Relaxed structures: Co4N

A uniaxial stress strained Co4N along [001]. Positive strain is tensile. The atoms and the rest of the lattice relaxed, so that the only stress is the imposed one.

Co4N (Pm-3m), spin-polarized, relaxed in PBEsol (VASP):
{"group": "Pm-3m", "cell": {"a": 3.669}, "sites": [["Co", "1a", 0, 0, 0], ["Co", "3c", 0, 0.5, 0.5], ["N", "1b", 0.5, 0.5, 0.5]]}

Co4N (Pm-3m), spin-polarized, relaxed in LDA (GPAW):
{"group": "Pm-3m", "cell": {"a": 3.641}, "sites": [["Co", "1a", 0, 0, 0], ["Co", "3c", 0, 0.5, 0.5], ["N", "1b", 0.5, 0.5, 0.5]]}

Co4N (Pm-3m), spin-polarized, relaxed in SCAN (GPAW):
{"group": "Pm-3m", "cell": {"a": 3.707}, "sites": [["Co", "1a", 0, 0, 0], ["Co", "3c", 0, 0.5, 0.5], ["N", "1b", 0.5, 0.5, 0.5]]}

Co4N (Pm-3m), -2% uniaxial strain along [001], spin-polarized, relaxed in PBEsol (VASP):
{"group": "P4/mmm", "cell": {"a": 3.688, "c": 3.596}, "sites": [["Co", "1a", 0, 0, 0], ["Co", "1c", 0.5, 0.5, 0], ["Co", "2e", 0, 0.5, 0.5], ["N", "1d", 0.5, 0.5, 0.5]]}

Co4N (Pm-3m), -1% uniaxial strain along [001], spin-polarized, relaxed in PBEsol (VASP):
{"group": "P4/mmm", "cell": {"a": 3.678, "c": 3.633}, "sites": [["Co", "1a", 0, 0, 0], ["Co", "1c", 0.5, 0.5, 0], ["Co", "2e", 0, 0.5, 0.5], ["N", "1d", 0.5, 0.5, 0.5]]}

Co4N (Pm-3m), -1% uniaxial strain along [001], spin-polarized, relaxed in SCAN (GPAW):
{"group": "P4/mmm", "cell": {"a": 3.717, "c": 3.666}, "sites": [["Co", "1a", 0, 0, 0], ["Co", "1c", 0.5, 0.5, 0], ["Co", "2e", 0, 0.5, 0.5], ["N", "1d", 0.5, 0.5, 0.5]]}

Co4N (Pm-3m), +1% uniaxial strain along [001], spin-polarized, relaxed in PBEsol (VASP):
{"group": "P4/mmm", "cell": {"a": 3.661, "c": 3.706}, "sites": [["Co", "1a", 0, 0, 0], ["Co", "1c", 0.5, 0.5, 0], ["Co", "2e", 0, 0.5, 0.5], ["N", "1d", 0.5, 0.5, 0.5]]}

Co4N (Pm-3m), +1% uniaxial strain along [001], spin-polarized, relaxed in SCAN (GPAW):
{"group": "P4/mmm", "cell": {"a": 3.7, "c": 3.74}, "sites": [["Co", "1a", 0, 0, 0], ["Co", "1c", 0.5, 0.5, 0], ["Co", "2e", 0, 0.5, 0.5], ["N", "1d", 0.5, 0.5, 0.5]]}

Co4N (Pm-3m), +2% uniaxial strain along [001], spin-polarized, relaxed in PBEsol (VASP):
{"group": "P4/mmm", "cell": {"a": 3.652, "c": 3.743}, "sites": [["Co", "1a", 0, 0, 0], ["Co", "1c", 0.5, 0.5, 0], ["Co", "2e", 0, 0.5, 0.5], ["N", "1d", 0.5, 0.5, 0.5]]}

Co4N (Pm-3m), +2% uniaxial strain along [001], spin-polarized, relaxed in LDA (GPAW):
{"group": "P4/mmm", "cell": {"a": 3.624, "c": 3.714}, "sites": [["Co", "1a", 0, 0, 0], ["Co", "1c", 0.5, 0.5, 0], ["Co", "2e", 0, 0.5, 0.5], ["N", "1d", 0.5, 0.5, 0.5]]}

Co4N (Pm-3m), +2% uniaxial strain along [001], spin-polarized, relaxed in SCAN (GPAW):
{"group": "P4/mmm", "cell": {"a": 3.692, "c": 3.777}, "sites": [["Co", "1a", 0, 0, 0], ["Co", "1c", 0.5, 0.5, 0], ["Co", "2e", 0, 0.5, 0.5], ["N", "1d", 0.5, 0.5, 0.5]]}

Co4N (Pm-3m), +2% uniaxial strain along [001], other dimensions held, spin-polarized, relaxed in PBEsol (VASP):
{"group": "P4/mmm", "cell": {"a": 3.669, "c": 3.743}, "sites": [["Co", "1a", 0, 0, 0], ["Co", "1c", 0.5, 0.5, 0], ["Co", "2e", 0, 0.5, 0.5], ["N", "1d", 0.5, 0.5, 0.5]]}

Co4N (Pm-3m), +2% uniaxial strain along [001], other dimensions held, spin-polarized, relaxed in SCAN (GPAW):
{"group": "P4/mmm", "cell": {"a": 3.703, "c": 3.777}, "sites": [["Co", "1a", 0, 0, 0], ["Co", "1c", 0.5, 0.5, 0], ["Co", "2e", 0, 0.5, 0.5], ["N", "1d", 0.5, 0.5, 0.5]]}
